Relaxed point defects in AsInO4 (Pbcn)

Each is one defect in a periodic cell, named by the atoms that it adds and removes. Nearby atoms may have rearranged, and its site needn't be the most stable one. Unless it was free, the lattice is the bulk crystal's, which may come from another functional.

One interstitial As atom (As17In16O64, charge +3), loosely relaxed in r2SCAN:
97
Lattice="0 0 -9.5103 9.4929 0 -4.7551 0 -11.7226 0" pbc="T T T"
O 8.514 -9.642 -13.725
In 9.288 -7.796 -13.09
O 5.854 -9.614 -12.36
O 6.075 -3.759 -12.422
O 6.142 -6.385 -12.181
O 5.854 -0.521 -12.198
O 8.587 -11.166 -11.61
O 8.179 -5.295 -11.62
O 8.507 -2.056 -11.441
O 8.168 -7.926 -11.34
In 7.2 -9.818 -10.743
As 7.211 -6.585 -10.727
In 4.779 -3.88 -10.698
As 4.819 -0.862 -10.706
O 1.373 -7.96 -9.979
O 1.098 -2.053 -10.041
O 5.863 -2.106 -10.022
O 1.096 -11.131 -9.853
O 6.22 -7.944 -9.921
O 5.825 -11.218 -9.818
O 1.334 -5.312 -9.833
O 6.16 -5.327 -9.825
O 3.758 -9.767 -9.209
O 3.361 -6.363 -9.245
O 8.199 -6.33 -9.224
O 3.811 -0.584 -9.196
O 8.49 -0.53 -9.236
O 8.428 -9.64 -9.019
O 3.451 -3.775 -8.994
O 8.221 -3.721 -9.012
As 4.774 -10.965 -8.363
As 9.451 -10.919 -8.351
As 5.344 -7.907 -8.376
As 7.209 -4.975 -8.357
As 0.112 -10.903 -8.347
In 2.697 -8.26 -8.328
In 9.467 -7.813 -8.317
As 2.393 -5.021 -8.347
In 2.397 -1.975 -8.337
In 7.144 -1.945 -8.305
O 5.908 -9.563 -7.746
O 1.332 -3.803 -7.663
O 6.095 -3.809 -7.661
O 1.142 -9.573 -7.601
O 1.404 -6.531 -7.473
O 6.193 -6.516 -7.502
O 1.107 -0.486 -7.454
O 5.827 -0.444 -7.427
O 8.503 -11.167 -6.829
O 3.796 -11.067 -6.838
O 3.37 -5.361 -6.825
O 8.136 -5.325 -6.839
O 3.743 -2.019 -6.658
O 8.228 -7.934 -6.576
O 8.483 -2.044 -6.628
O 3.418 -7.986 -6.415
In 4.741 -3.855 -5.977
In 0.034 -3.833 -5.963
As 0.046 -0.819 -5.977
In 7.195 -9.752 -5.903
As 7.157 -6.669 -5.93
As 2.347 -6.646 -5.851
As 4.778 -0.776 -5.948
In 2.371 -9.776 -5.654
O 1.095 -2.059 -5.291
O 5.823 -2.043 -5.298
O 1.292 -7.912 -5.202
O 6.14 -7.95 -5.241
O 1.015 -11.211 -5.058
O 5.806 -11.136 -5.064
O 1.354 -5.3 -5.071
O 6.097 -5.345 -5.099
O 8.151 -6.317 -4.465
O 3.772 -0.474 -4.466
O 8.559 -0.491 -4.457
O 3.386 -6.35 -4.408
O 8.16 -3.75 -4.294
O 3.427 -3.738 -4.284
O 3.734 -9.632 -4.085
In 4.784 -7.799 -3.565
As 2.385 -4.97 -3.58
As 7.112 -4.984 -3.6
In 2.412 -1.932 -3.576
In 7.17 -1.949 -3.619
As 4.851 -10.908 -3.536
O 1.035 -9.625 -3.002
O 1.335 -3.732 -2.909
O 1.337 -6.349 -2.695
O 1.048 -0.486 -2.698
O 3.819 -11.252 -2.08
O 3.386 -5.28 -2.082
O 3.409 -7.9 -1.883
O 3.768 -2.092 -1.895
In 2.418 -9.814 -1.496
As 2.368 -6.595 -1.257
In 0.025 -3.848 -1.206
As 0.054 -0.797 -1.2

One interstitial As atom (As17In16O64, charge +4, atomic moments summing to 0.9 μB), loosely relaxed in r2SCAN:
97
Lattice="0 0 -9.5103 9.4929 0 -4.7551 0 -11.7226 0" pbc="T T T"
O 8.469 -9.683 -13.741
In 7.118 -1.98 -13.05
O 6.063 -3.785 -12.389
O 5.775 -9.518 -12.285
O 6.085 -6.423 -12.212
O 5.724 -0.452 -12.188
O 8.469 -11.311 -11.615
O 8.125 -5.34 -11.591
O 8.113 -7.938 -11.356
O 8.453 -2.125 -11.363
O 3.689 -2.021 -11.349
In 7.48 -9.816 -10.674
As 4.753 -9.125 -10.686
As 7.124 -6.602 -10.74
In 4.753 -3.861 -10.684
As 4.754 -0.804 -10.687
As 2.379 -6.601 -10.627
O 5.941 -7.996 -9.964
O 1.39 -7.937 -10.013
O 1.051 -2.126 -10.009
O 5.816 -2.023 -10.023
O 1.037 -11.312 -9.76
O 5.789 -11.044 -9.826
O 6.08 -5.364 -9.823
O 1.38 -5.339 -9.777
O 8.071 -6.454 -9.21
O 3.418 -6.421 -9.157
O 3.782 -0.452 -9.186
O 8.473 -0.549 -9.201
O 3.73 -9.519 -9.089
O 3.442 -3.784 -8.981
O 8.165 -3.811 -9.025
O 8.433 -9.663 -8.883
As 0.006 -10.977 -8.31
In 0.007 -7.859 -8.305
As 2.394 -5.025 -8.274
As 7.125 -5.04 -8.326
In 2.389 -1.978 -8.325
In 7.139 -2.008 -8.319
As 4.809 -10.923 -8.248
In 4.721 -7.719 -7.979
O 1.036 -9.684 -7.635
O 5.753 -9.59 -7.6
O 1.346 -3.781 -7.618
O 6.075 -3.792 -7.644
O 1.34 -6.399 -7.431
O 6.173 -6.374 -7.423
O 1.029 -0.574 -7.422
O 5.805 -0.495 -7.418
O 3.731 -11.158 -6.829
O 8.524 -11.218 -6.792
O 3.388 -5.371 -6.791
O 8.187 -5.343 -6.842
O 8.259 -7.953 -6.599
O 3.722 -2.063 -6.627
O 8.44 -2.123 -6.629
O 3.355 -7.96 -6.479
In 7.186 -9.777 -5.972
As 7.235 -6.668 -5.955
In 2.317 -9.776 -5.894
As 2.268 -6.666 -5.903
In 0.009 -3.906 -5.949
In 4.752 -3.886 -5.929
As 0.027 -0.895 -5.93
As 9.479 -0.897 -5.934
As 4.752 -0.824 -5.931
O 6.146 -7.962 -5.384
O 1.243 -7.952 -5.262
O 1.063 -2.122 -5.233
O 5.781 -2.064 -5.232
O 0.981 -11.216 -5.072
O 6.116 -5.373 -5.067
O 5.774 -11.159 -5.034
O 1.317 -5.341 -5.016
O 3.331 -6.374 -4.436
O 8.162 -6.404 -4.427
O 8.476 -0.573 -4.443
O 3.699 -0.493 -4.443
O 3.753 -9.59 -4.266
O 3.429 -3.792 -4.215
O 8.158 -3.785 -4.242
In 4.783 -7.719 -3.881
As 0.006 -10.971 -3.555
As 4.698 -10.922 -3.615
In 0.006 -7.818 -3.552
As 7.11 -5.028 -3.583
As 2.379 -5.039 -3.532
In 2.367 -2.007 -3.545
O 1.071 -9.664 -2.98
O 1.34 -3.81 -2.835
O 1.032 -0.549 -2.664
O 1.434 -6.454 -2.649
O 3.72 -11.035 -2.036
O 3.425 -5.365 -2.034
O 3.564 -7.998 -1.896
In 2.024 -9.813 -1.188
In 0.002 -3.906 -1.157

One interstitial In atom (As16In17O64, charge +3), loosely relaxed in r2SCAN:
97
Lattice="0 0 -9.5103 9.4929 0 -4.7551 0 -11.7226 0" pbc="T T T"
In 7.115 -1.995 -13.053
O 5.859 -9.597 -12.399
O 6.051 -3.8 -12.387
O 6.081 -6.454 -12.176
O 5.738 -0.487 -12.189
O 8.462 -11.311 -11.612
O 8.117 -5.343 -11.581
O 8.176 -7.918 -11.357
O 8.454 -2.127 -11.369
O 3.691 -2.022 -11.35
In 7.504 -9.78 -10.695
In 4.752 -9.181 -10.683
As 2.374 -6.635 -10.681
As 7.131 -6.635 -10.688
In 4.753 -3.87 -10.684
As 4.754 -0.799 -10.685
O 1.331 -7.922 -10.013
O 1.051 -2.127 -10.004
O 5.816 -2.022 -10.022
O 6.155 -7.944 -9.858
O 1.041 -11.31 -9.76
O 5.762 -11.033 -9.829
O 1.387 -5.346 -9.786
O 6.106 -5.336 -9.811
O 3.424 -6.454 -9.193
O 8.146 -6.375 -9.204
O 3.767 -0.489 -9.183
O 8.47 -0.546 -9.2
O 3.645 -9.599 -8.969
O 3.452 -3.8 -8.983
O 8.172 -3.772 -9.011
O 8.434 -9.662 -8.885
As 0.005 -10.977 -8.309
In 0.007 -7.852 -8.308
As 2.404 -5.051 -8.297
As 7.143 -5.015 -8.323
In 2.389 -1.995 -8.32
In 7.127 -1.991 -8.308
As 4.746 -10.917 -8.241
In 4.741 -7.728 -7.994
O 1.014 -9.685 -7.607
O 5.736 -9.611 -7.589
O 1.357 -3.803 -7.625
O 6.083 -3.779 -7.629
O 1.363 -6.414 -7.438
O 6.179 -6.358 -7.422
O 1.026 -0.575 -7.421
O 5.778 -0.504 -7.429
O 3.714 -11.193 -6.798
O 8.523 -11.213 -6.791
O 3.411 -5.381 -6.813
O 8.175 -5.322 -6.819
O 8.245 -7.943 -6.602
O 3.715 -2.081 -6.621
O 8.444 -2.119 -6.623
O 3.387 -7.954 -6.463
In 7.176 -9.769 -5.971
As 7.215 -6.66 -5.95
In 0 -3.908 -5.955
In 2.328 -9.769 -5.889
As 2.29 -6.66 -5.906
In 4.753 -3.895 -5.927
As 0.022 -0.894 -5.93
As 9.482 -0.895 -5.931
As 4.751 -0.839 -5.93
O 6.12 -7.954 -5.391
O 1.261 -7.942 -5.254
O 1.061 -2.118 -5.238
O 5.789 -2.079 -5.24
O 0.979 -11.212 -5.071
O 5.788 -11.191 -5.064
O 6.095 -5.381 -5.045
O 1.329 -5.321 -5.04
O 3.327 -6.355 -4.436
O 8.144 -6.412 -4.42
O 8.479 -0.576 -4.441
O 3.725 -0.504 -4.431
O 8.487 -9.685 -4.251
O 3.765 -9.611 -4.269
O 3.42 -3.777 -4.229
O 8.147 -3.802 -4.235
In 4.762 -7.728 -3.864
As 0.004 -10.967 -3.553
As 4.757 -10.916 -3.62
In 0.005 -7.804 -3.551
As 7.102 -5.051 -3.56
In 2.377 -1.989 -3.553
As 2.36 -5.014 -3.536
O 1.067 -9.662 -2.978
O 1.328 -3.771 -2.85
O 1.359 -6.375 -2.655
O 1.034 -0.544 -2.659
O 3.742 -11.033 -2.031
O 3.352 -7.943 -2.002
O 3.396 -5.333 -2.046
In 2.001 -9.783 -1.17
In 0.012 -3.91 -1.149

One interstitial In atom (As16In17O64, charge +1), loosely relaxed in r2SCAN:
97
Lattice="0 0 -9.5103 9.4929 0 -4.7551 0 -11.7226 0" pbc="T T T"
O 8.443 -9.627 -13.539
O 6.07 -3.793 -12.399
O 6.101 -6.415 -12.204
O 5.78 -0.503 -12.222
O 8.114 -5.326 -11.571
O 8.521 -11.233 -11.524
O 8.222 -7.875 -11.403
O 8.427 -2.124 -11.364
In 7.173 -9.658 -11.092
As 4.743 -0.82 -10.751
As 7.109 -6.678 -10.707
In 4.756 -3.894 -10.71
O 1.298 -7.925 -10.059
O 6.124 -8.017 -10.031
O 1.036 -2.088 -10.003
O 5.787 -2.041 -10.013
O 5.676 -11.047 -9.867
O 1.006 -11.155 -9.805
O 6.082 -5.378 -9.815
O 1.356 -5.328 -9.824
O 3.625 -0.513 -9.273
O 3.372 -6.388 -9.199
O 8.125 -6.422 -9.203
O 8.628 -9.658 -9.108
O 8.514 -0.584 -9.133
O 3.521 -9.542 -8.95
O 8.177 -3.856 -9.007
O 3.429 -3.785 -9.022
In 4.741 -7.779 -8.353
As 0.057 -10.936 -8.269
As 4.402 -10.887 -8.332
In 7.115 -10.829 -8.325
In 0.076 -7.796 -8.322
As 7.122 -5.108 -8.324
As 2.377 -5.034 -8.331
In 7.121 -2.155 -8.323
In 2.371 -2.024 -8.323
O 1.323 -3.786 -7.654
O 1.072 -9.652 -7.61
O 6.065 -3.857 -7.64
O 5.61 -9.656 -7.535
O 5.732 -0.589 -7.51
O 1.357 -6.36 -7.438
O 6.118 -6.422 -7.443
O 1.019 -0.589 -7.444
O 3.595 -11.272 -6.809
O 8.565 -11.046 -6.79
O 8.16 -5.376 -6.832
O 3.388 -5.32 -6.832
O 3.717 -2.136 -6.652
O 8.117 -8.014 -6.615
O 3.423 -7.907 -6.633
O 8.455 -2.04 -6.635
In 0.002 -3.929 -5.968
In 2.372 -9.68 -5.945
As 2.373 -6.652 -5.946
As 7.131 -6.676 -5.938
In 4.746 -3.93 -5.925
In 9.484 -3.894 -5.938
As 0.005 -0.894 -5.943
As 4.747 -0.897 -5.95
In 7.065 -9.655 -5.559
O 1.322 -7.907 -5.259
O 5.814 -2.128 -5.279
O 6.017 -7.873 -5.244
O 1.034 -2.136 -5.242
O 1.148 -11.272 -5.082
O 5.719 -11.233 -5.126
O 1.361 -5.319 -5.061
O 6.129 -5.325 -5.074
O 3.389 -6.36 -4.454
O 8.141 -6.413 -4.441
O 3.73 -0.589 -4.449
O 8.461 -0.502 -4.426
O 3.675 -9.651 -4.283
O 3.428 -3.786 -4.237
O 8.175 -3.792 -4.244
As 0.335 -10.893 -3.56
As 4.689 -10.936 -3.625
In 4.671 -7.795 -3.57
As 7.122 -5.053 -3.567
As 2.372 -5.034 -3.562
In 2.379 -2.024 -3.568
In 7.121 -1.999 -3.567
In 0.007 -7.782 -3.537
O 5.796 -9.628 -3.112
O 1.221 -9.55 -2.943
O 1.321 -3.784 -2.869
O 1.374 -6.388 -2.694
O 1.121 -0.514 -2.619
O 3.739 -11.156 -2.09
O 3.391 -5.328 -2.068
O 3.713 -2.086 -1.888
O 3.445 -7.924 -1.837
In 2.373 -9.709 -1.193
As 2.372 -6.657 -1.191
As 0.007 -0.822 -1.141

One interstitial In atom (As16In17O64, charge +2, atomic moments summing to 0.9 μB), loosely relaxed in r2SCAN:
97
Lattice="0 0 -9.5103 9.4929 0 -4.7551 0 -11.7226 0" pbc="T T T"
O 8.444 -9.63 -13.536
O 6.071 -3.794 -12.399
O 6.104 -6.421 -12.202
O 5.781 -0.498 -12.217
O 8.115 -5.329 -11.573
O 8.52 -11.231 -11.523
O 8.229 -7.878 -11.401
O 8.423 -2.114 -11.356
In 7.177 -9.654 -11.103
As 4.743 -0.818 -10.75
As 7.114 -6.68 -10.708
In 4.756 -3.897 -10.709
O 1.3 -7.927 -10.06
O 6.134 -8.027 -10.029
O 1.034 -2.082 -10.007
O 5.789 -2.031 -10.012
O 5.674 -11.042 -9.854
O 1.003 -11.157 -9.808
O 6.084 -5.384 -9.814
O 1.357 -5.329 -9.822
O 3.633 -0.508 -9.271
O 3.373 -6.388 -9.201
O 8.125 -6.426 -9.203
O 8.632 -9.67 -9.105
O 8.518 -0.573 -9.125
O 3.529 -9.555 -8.95
O 8.175 -3.857 -9.006
O 3.429 -3.783 -9.022
In 4.738 -7.78 -8.357
As 0.059 -10.937 -8.27
As 4.412 -10.894 -8.332
In 7.117 -10.826 -8.324
In 0.081 -7.792 -8.322
As 7.121 -5.113 -8.323
As 2.378 -5.034 -8.33
In 7.121 -2.157 -8.323
In 2.37 -2.025 -8.324
O 1.323 -3.783 -7.654
O 1.074 -9.657 -7.613
O 6.067 -3.858 -7.641
O 5.604 -9.669 -7.542
O 5.725 -0.576 -7.52
O 1.358 -6.358 -7.436
O 6.115 -6.426 -7.443
O 1.014 -0.586 -7.442
O 3.602 -11.271 -6.815
O 8.567 -11.042 -6.798
O 8.158 -5.383 -6.832
O 3.388 -5.32 -6.833
O 3.719 -2.127 -6.653
O 8.106 -8.026 -6.617
O 3.422 -7.908 -6.635
O 8.453 -2.03 -6.635
In 0.002 -3.927 -5.967
As 4.746 -0.889 -5.951
In 2.372 -9.677 -5.945
As 2.374 -6.651 -5.946
As 7.126 -6.679 -5.939
In 4.746 -3.929 -5.924
In 9.484 -3.897 -5.938
As 0.004 -0.888 -5.941
In 7.062 -9.653 -5.545
O 1.324 -7.908 -5.258
O 5.817 -2.116 -5.288
O 6.01 -7.877 -5.246
O 1.03 -2.126 -5.24
O 1.143 -11.272 -5.078
O 5.72 -11.231 -5.126
O 1.361 -5.319 -5.06
O 6.127 -5.328 -5.073
O 3.389 -6.359 -4.456
O 3.734 -0.586 -4.451
O 8.137 -6.42 -4.445
O 8.46 -0.498 -4.43
O 3.673 -9.656 -4.28
O 3.426 -3.783 -4.237
O 8.172 -3.793 -4.246
As 0.328 -10.898 -3.56
As 4.688 -10.937 -3.623
In 4.667 -7.792 -3.569
As 7.122 -5.057 -3.568
As 2.371 -5.034 -3.562
In 2.38 -2.025 -3.567
In 7.121 -2.002 -3.568
In 0.009 -7.782 -3.534
O 5.796 -9.631 -3.113
O 1.215 -9.56 -2.945
O 1.321 -3.783 -2.87
O 1.373 -6.388 -2.692
O 1.113 -0.509 -2.622
O 3.744 -11.158 -2.086
O 3.391 -5.33 -2.07
O 3.714 -2.081 -1.884
O 3.445 -7.927 -1.834
In 2.373 -9.708 -1.193
As 2.373 -6.656 -1.191
As 0.006 -0.818 -1.141

O in place of one As atom (As15In16O65, charge +1, atomic moments summing to 1.7 μB), loosely relaxed in r2SCAN:
96
Lattice="0 0 -9.5103 9.4929 0 -4.7551 0 -11.7226 0" pbc="T T T"
O 8.584 -9.526 -13.694
In 7.1 -2.005 -13.036
O 5.86 -9.657 -12.402
O 6.042 -3.798 -12.406
O 6.105 -6.393 -12.201
O 5.76 -0.547 -12.201
O 8.137 -5.343 -11.609
O 8.358 -11.31 -11.521
O 8.18 -7.94 -11.405
O 8.436 -2.137 -11.363
In 7.143 -9.77 -10.679
As 7.128 -6.688 -10.707
In 4.747 -3.892 -10.701
As 4.746 -0.822 -10.699
As 9.403 -0.789 -10.73
O 6.082 -7.952 -10.043
O 1.315 -7.94 -9.997
O 1.057 -2.138 -10.038
O 5.793 -2.085 -10.023
O 1.137 -11.311 -9.88
O 5.734 -11.193 -9.819
O 1.356 -5.343 -9.793
O 6.121 -5.335 -9.833
O 3.389 -6.393 -9.201
O 8.144 -6.396 -9.212
O 3.732 -0.549 -9.199
O 8.469 -0.541 -9.164
O 3.633 -9.657 -8.999
O 8.422 -9.627 -8.965
O 3.452 -3.798 -8.996
O 8.18 -3.782 -8.99
In 4.72 -7.847 -8.366
In 2.392 -2.006 -8.365
As 4.699 -10.913 -8.339
O 0 -10.315 -8.321
In 0.001 -7.569 -8.324
As 2.409 -5.044 -8.307
As 7.127 -5.049 -8.331
In 7.092 -1.978 -8.316
O 5.746 -9.632 -7.701
O 0.909 -9.526 -7.705
O 1.36 -3.795 -7.627
O 6.079 -3.795 -7.646
O 6.102 -6.425 -7.468
O 1.401 -6.367 -7.414
O 5.758 -0.505 -7.437
O 1.155 -0.68 -7.264
O 3.717 -11.178 -6.817
O 8.532 -11.14 -6.799
O 3.427 -5.359 -6.814
O 8.124 -5.355 -6.83
O 3.404 -7.989 -6.634
O 8.168 -7.968 -6.599
O 3.711 -2.08 -6.635
O 8.462 -2.03 -6.621
In 7.061 -9.783 -6.077
As 7.086 -6.699 -5.967
As 2.408 -6.701 -5.926
In 0.013 -3.899 -5.947
In 4.747 -3.879 -5.946
In 9.48 -3.899 -5.944
As 4.746 -0.819 -5.945
In 2.432 -9.782 -5.813
O 1.325 -7.968 -5.292
O 6.091 -7.988 -5.257
O 5.78 -2.079 -5.256
O 1.031 -2.032 -5.268
O 5.776 -11.178 -5.074
O 0.962 -11.141 -5.091
O 1.372 -5.356 -5.062
O 6.067 -5.358 -5.078
O 8.339 -0.679 -4.626
O 8.093 -6.367 -4.479
O 3.734 -0.505 -4.453
O 3.39 -6.424 -4.424
O 8.133 -3.794 -4.264
O 3.746 -9.631 -4.19
O 3.414 -3.796 -4.247
As 0 -10.891 -3.568
As 4.794 -10.913 -3.553
In 0 -7.832 -3.569
As 2.366 -5.048 -3.559
As 7.084 -5.044 -3.586
In 2.401 -1.979 -3.574
In 4.774 -7.847 -3.526
O 1.071 -9.627 -2.927
O 1.313 -3.781 -2.901
O 1.349 -6.397 -2.68
O 1.023 -0.543 -2.727
O 3.76 -11.194 -2.072
O 3.374 -5.335 -2.059
O 3.701 -2.084 -1.868
O 3.41 -7.952 -1.848
In 2.349 -9.771 -1.212
As 2.365 -6.686 -1.185
As 0.091 -0.789 -1.16

O in place of one As atom (As15In16O65, charge -1, atomic moments summing to 1.8 μB), loosely relaxed in r2SCAN:
96
Lattice="0 0 -9.5103 9.4929 0 -4.7551 0 -11.7226 0" pbc="T T T"
O 8.549 -9.45 -13.703
O 9.492 -10.302 -13.079
In 7.196 -1.924 -13.088
O 5.822 -9.662 -12.409
O 6.063 -3.761 -12.401
O 6.091 -6.389 -12.207
O 5.739 -0.553 -12.208
O 8.13 -5.337 -11.598
O 8.343 -11.357 -11.453
O 8.166 -7.923 -11.395
O 8.512 -2.149 -11.409
In 7.166 -9.767 -10.712
As 2.382 -6.683 -10.692
As 7.111 -6.683 -10.71
In 4.747 -3.871 -10.701
As 4.747 -0.814 -10.699
O 6.07 -7.956 -10.048
O 1.327 -7.923 -10.006
O 0.982 -2.151 -9.992
O 5.806 -2.078 -10.035
O 1.152 -11.358 -9.946
O 5.758 -11.182 -9.827
O 1.362 -5.337 -9.803
O 6.094 -5.346 -9.828
O 3.402 -6.39 -9.196
O 8.123 -6.413 -9.205
O 3.754 -0.553 -9.191
O 8.499 -0.54 -9.21
O 3.671 -9.662 -8.991
O 8.45 -9.629 -9.003
O 3.431 -3.761 -9.001
O 8.159 -3.816 -9.012
In 4.737 -7.867 -8.356
As 4.746 -10.921 -8.331
In 0 -7.597 -8.323
As 7.11 -5.058 -8.331
As 2.408 -5.017 -8.317
In 7.145 -1.974 -8.343
In 2.297 -1.923 -8.314
O 5.784 -9.646 -7.659
O 0.941 -9.45 -7.697
O 6.07 -3.799 -7.656
O 1.355 -3.798 -7.615
O 6.088 -6.429 -7.455
O 1.398 -6.361 -7.421
O 5.773 -0.528 -7.438
O 1.185 -0.542 -7.289
O 3.751 -11.186 -6.822
O 8.477 -11.159 -6.847
O 3.422 -5.353 -6.817
O 8.114 -5.361 -6.833
O 8.486 -2.112 -6.713
O 3.401 -7.986 -6.647
O 8.162 -7.964 -6.609
O 3.713 -2.089 -6.64
In 7.12 -9.807 -5.971
As 7.091 -6.706 -5.959
In 9.472 -3.895 -5.966
As 0.052 -0.822 -6.024
In 2.374 -9.808 -5.919
As 2.401 -6.706 -5.933
In 0.021 -3.895 -5.926
In 4.746 -3.87 -5.946
As 4.747 -0.838 -5.945
As 9.442 -0.823 -5.865
O 1.331 -7.964 -5.284
O 5.781 -2.09 -5.251
O 6.091 -7.985 -5.245
O 1.008 -2.113 -5.178
O 5.745 -11.187 -5.068
O 1.378 -5.361 -5.058
O 6.07 -5.353 -5.076
O 1.018 -11.159 -5.043
O 8.31 -0.543 -4.601
O 8.095 -6.361 -4.471
O 3.721 -0.529 -4.452
O 3.404 -6.429 -4.437
O 8.138 -3.798 -4.277
O 3.71 -9.646 -4.232
O 3.423 -3.8 -4.236
As 0 -10.918 -3.568
As 4.748 -10.922 -3.56
In 0 -7.853 -3.569
As 2.383 -5.058 -3.561
As 7.084 -5.018 -3.575
In 4.756 -7.867 -3.536
In 2.348 -1.974 -3.548
O 1.044 -9.629 -2.888
O 1.333 -3.816 -2.88
O 1.37 -6.414 -2.686
O 0.994 -0.541 -2.681
O 3.736 -11.183 -2.064
O 3.399 -5.346 -2.064
O 3.687 -2.077 -1.855
O 3.423 -7.956 -1.842
In 2.327 -9.769 -1.178

O in place of one As atom (As15In16O65, charge -3), loosely relaxed in r2SCAN:
96
Lattice="0 0 -9.5103 9.4929 0 -4.7551 0 -11.7226 0" pbc="T T T"
O 7.862 -9.208 -13.406
In 9.403 -7.892 -13.161
In 7.198 -1.889 -13.039
O 6.052 -3.763 -12.4
O 6.132 -6.417 -12.212
O 5.696 -0.549 -12.216
O 8.11 -5.278 -11.563
O 8.441 -11.363 -11.483
O 8.527 -2.146 -11.401
O 8.338 -7.822 -11.244
In 7.315 -9.749 -11.064
In 2.405 -9.729 -10.709
As 7.142 -6.67 -10.692
In 4.732 -3.89 -10.702
As 4.758 -0.821 -10.685
O 6.127 -7.967 -10.069
O 1.309 -7.926 -10.065
O 5.818 -2.104 -10.054
O 1.001 -2.097 -9.974
O 5.816 -11.208 -9.86
O 1.361 -5.329 -9.84
O 6.082 -5.336 -9.826
O 1.243 -11.221 -9.712
O 3.391 -6.413 -9.222
O 8.112 -6.357 -9.16
O 3.794 -0.57 -9.178
O 3.816 -9.657 -9.05
O 8.523 -0.547 -9.102
O 8.44 -9.637 -9.041
O 3.404 -3.793 -9.005
O 8.142 -3.792 -9.009
O 0.45 -10.499 -8.675
In 9.45 -7.873 -8.363
In 7.159 -1.966 -8.359
As 4.866 -10.912 -8.344
As 9.451 -10.891 -8.29
In 4.812 -7.882 -8.343
As 2.373 -5.067 -8.326
As 7.092 -5.027 -8.319
In 2.319 -1.935 -8.291
O 1.291 -9.578 -7.944
O 6.046 -3.765 -7.658
O 5.862 -9.659 -7.593
O 1.334 -3.822 -7.635
O 1.346 -6.436 -7.483
O 6.078 -6.365 -7.459
O 5.834 -0.55 -7.425
O 1.332 -0.593 -7.131
O 3.822 -11.204 -6.856
O 8.481 -11.117 -6.762
O 3.385 -5.371 -6.832
O 8.09 -5.302 -6.811
O 3.388 -8.01 -6.7
O 3.762 -2.108 -6.662
O 8.487 -2.126 -6.694
O 8.137 -7.908 -6.603
In 2.327 -9.9 -6.035
As 2.361 -6.76 -5.992
As 0.034 -0.774 -6.004
As 4.772 -0.839 -5.95
As 7.076 -6.662 -5.939
In 0.029 -3.873 -5.917
In 4.732 -3.877 -5.94
In 9.47 -3.885 -5.932
As 9.401 -0.826 -5.866
In 7.169 -9.742 -5.742
O 5.929 -7.864 -5.359
O 1.338 -8.017 -5.298
O 5.786 -2.089 -5.222
O 1.334 -5.387 -5.086
O 6.07 -5.293 -5.061
O 0.956 -2.122 -5.101
O 1.039 -11.177 -4.952
O 5.71 -11.193 -5.034
O 8.336 -0.54 -4.574
O 3.368 -6.434 -4.479
O 8.105 -6.331 -4.461
O 3.68 -0.568 -4.479
O 3.624 -9.673 -4.294
O 3.376 -3.8 -4.264
O 8.147 -3.763 -4.246
As 4.638 -10.939 -3.578
In 4.74 -7.859 -3.596
As 2.351 -5.074 -3.598
As 7.104 -5.01 -3.562
In 2.302 -1.961 -3.506
O 1.317 -3.831 -2.872
O 5.557 -9.662 -2.783
O 1.002 -9.607 -2.828
O 1.35 -6.418 -2.718
O 1.006 -0.493 -2.555
O 3.638 -11.266 -2.082
O 3.385 -5.348 -2.099
O 3.42 -7.93 -1.885
O 3.69 -2.101 -1.85
As 2.364 -6.679 -1.208

O in place of one As atom (As15In16O65, charge -5), loosely relaxed in r2SCAN:
96
Lattice="0 0 -9.5103 9.4929 0 -4.7551 0 -11.7226 0" pbc="T T T"
O 7.913 -9.32 -13.449
In 9.392 -7.973 -13.187
In 7.194 -1.894 -13.095
O 6.033 -3.769 -12.395
O 5.601 -9.653 -12.292
O 6.104 -6.421 -12.203
O 5.706 -0.554 -12.209
O 8.442 -11.368 -11.599
O 8.085 -5.301 -11.56
O 8.469 -2.156 -11.428
O 8.287 -7.848 -11.277
O 3.674 -2.067 -11.349
In 7.344 -9.78 -11.069
As 7.123 -6.692 -10.682
In 4.716 -3.861 -10.695
As 4.752 -0.792 -10.678
In 2.166 -9.879 -10.46
O 6.103 -7.97 -10.051
O 1.235 -7.873 -10.111
O 5.798 -2.09 -10.03
O 1.339 -0.014 -10.011
O 5.823 -11.192 -9.847
O 1.372 -5.323 -9.838
O 6.066 -5.343 -9.823
O 3.378 -6.416 -9.197
O 8.106 -6.393 -9.16
O 8.441 -0.524 -9.222
O 8.46 -9.637 -9.065
O 3.829 -0.546 -9.146
O 3.845 -9.644 -9.032
O 3.406 -3.769 -9.003
O 8.132 -3.826 -9.028
O 1.131 -10.053 -8.594
In 7.179 -1.959 -8.365
In 2.246 -1.85 -8.448
As 9.444 -10.953 -8.331
As 4.875 -10.894 -8.32
In 4.776 -7.878 -8.321
In 9.48 -7.907 -8.301
As 2.356 -5.026 -8.319
As 7.083 -5.05 -8.328
O 6.053 -3.777 -7.661
O 5.881 -9.651 -7.56
O 1.448 -9.049 -7.556
O 1.332 -3.776 -7.643
O 1.361 -6.373 -7.457
O 6.062 -6.385 -7.452
O 5.822 -0.543 -7.411
O 1.284 -0.606 -7.198
O 3.808 -11.161 -6.831
O 8.477 -11.162 -6.823
O 8.076 -5.355 -6.824
O 3.392 -5.3 -6.827
O 8.46 -2.172 -6.72
O 3.715 -2.071 -6.681
O 8.106 -7.939 -6.606
O 3.53 -7.885 -6.547
As 0.007 -0.779 -6.075
As 2.382 -6.699 -5.971
In 9.417 -3.969 -5.982
In 0.013 -3.87 -5.956
In 4.712 -3.845 -5.961
As 4.725 -0.82 -5.954
In 2.361 -9.833 -5.912
As 7.044 -6.701 -5.924
As 9.487 -0.895 -5.875
In 7.206 -9.824 -5.761
O 5.946 -7.901 -5.3
O 1.394 -7.928 -5.187
O 0.917 -2.127 -5.154
O 5.742 -2.084 -5.225
O 1.362 -5.329 -5.089
O 6.05 -5.304 -5.069
O 1.001 -11.166 -5.03
O 5.686 -11.195 -5.021
O 8.336 -0.59 -4.636
O 8.081 -6.358 -4.454
O 3.665 -0.545 -4.459
O 3.394 -6.361 -4.441
O 8.113 -3.799 -4.252
O 3.639 -9.662 -4.242
O 3.399 -3.766 -4.239
As 2.362 -5.054 -3.584
As 7.074 -5.027 -3.559
In 2.293 -1.969 -3.557
As 4.654 -10.933 -3.533
In 4.691 -7.862 -3.549
O 1.316 -3.828 -2.891
O 1.012 -9.682 -2.822
O 0.888 -0.638 -2.797
O 1.349 -6.391 -2.714
O 3.39 -5.337 -2.077
O 3.674 -11.217 -2.04
O 3.376 -7.969 -1.854
As 2.366 -6.694 -1.198
O 0.931 -2.338 -0.503
